Relaxed structures: Pm-3m SrTl(110) on Amm2 BaTiO3(010)

1 cell of SrTl(110) on 1 of BaTiO3(010), with [001] along [100]; the film is strained by −0.4% and −1.5% in the plane and +0.8% along its normal. The learned potential PET-MAD placed the film on the substrate, for up to three pairs of terminations. DFT then relaxed up to 6 Å on each side of the interface, with the rest of the substrate held and the rest of the film rigid, and the same atoms of each slab alone.

The interface (7 Ba, 21 O, 5 Sr, 7 Ti and 5 Tl atoms), relaxed in r2SCAN+rVV10:
45
Lattice="3.9716 0 0 0 5.6833 0 0 0 46.08" pbc="T T F"
O 1.984 1.417 6.647
Ba 0.003 0.006 7.707
O 3.967 3.015 7.804
Ti 1.995 2.628 7.89
O 1.982 4.432 9.19
O 1.986 1.513 9.31
O 3.968 0.065 10.639
Ti 1.992 5.599 10.636
Ba 0.003 2.854 10.689
O 1.986 1.513 12.1
O 1.986 4.354 12.053
Ba 0 0.007 13.493
Ti 1.986 2.783 13.493
O 0 2.919 13.493
O 1.986 1.513 14.887
O 1.986 4.354 14.934
O 0 0.078 16.328
Ba 0 2.849 16.328
Ti 1.986 5.625 16.328
O 1.986 4.354 17.722
O 1.986 1.513 17.768
Ba 0 0.007 19.162
Ti 1.986 2.783 19.162
O 0 2.919 19.162
O 1.986 1.48 20.595
O 1.986 4.336 20.658
Ba 0.001 2.894 21.967
Ti 1.988 5.678 21.963
O 3.971 0.083 22.054
O 1.986 1.547 23.44
O 1.986 4.424 23.525
Ti 1.986 2.819 24.737
Ba 0.001 0.057 24.835
O 0.001 3.046 24.93
O 1.987 1.759 26.237
Sr 0.001 2.432 27.535
Tl 1.987 5.167 28.071
Tl 1.988 2.209 30.501
Sr 0.002 5.062 30.78
Sr 0.002 2.271 33.618
Tl 1.988 5.112 33.618
Sr 3.971 5.113 36.433
Tl 1.991 2.275 36.609
Tl 1.985 5.129 39.231
Sr 0 2.281 39.446

The strained slab of Pm-3m SrTl(110) alone (5 Sr and 5 Tl atoms), relaxed in r2SCAN+rVV10:
10
Lattice="3.9716 0 0 0 5.6833 0 0 0 25.6" pbc="T T F"
Sr 3.971 2.258 6.966
Tl 1.987 5.116 7.175
Tl 1.992 2.19 9.805
Sr 0.008 5.043 9.99
Sr 0.003 2.228 12.807
Tl 1.989 5.07 12.807
Sr 0 5.07 15.622
Tl 1.992 2.233 15.798
Tl 1.986 5.087 18.419
Sr 0.001 2.239 18.634
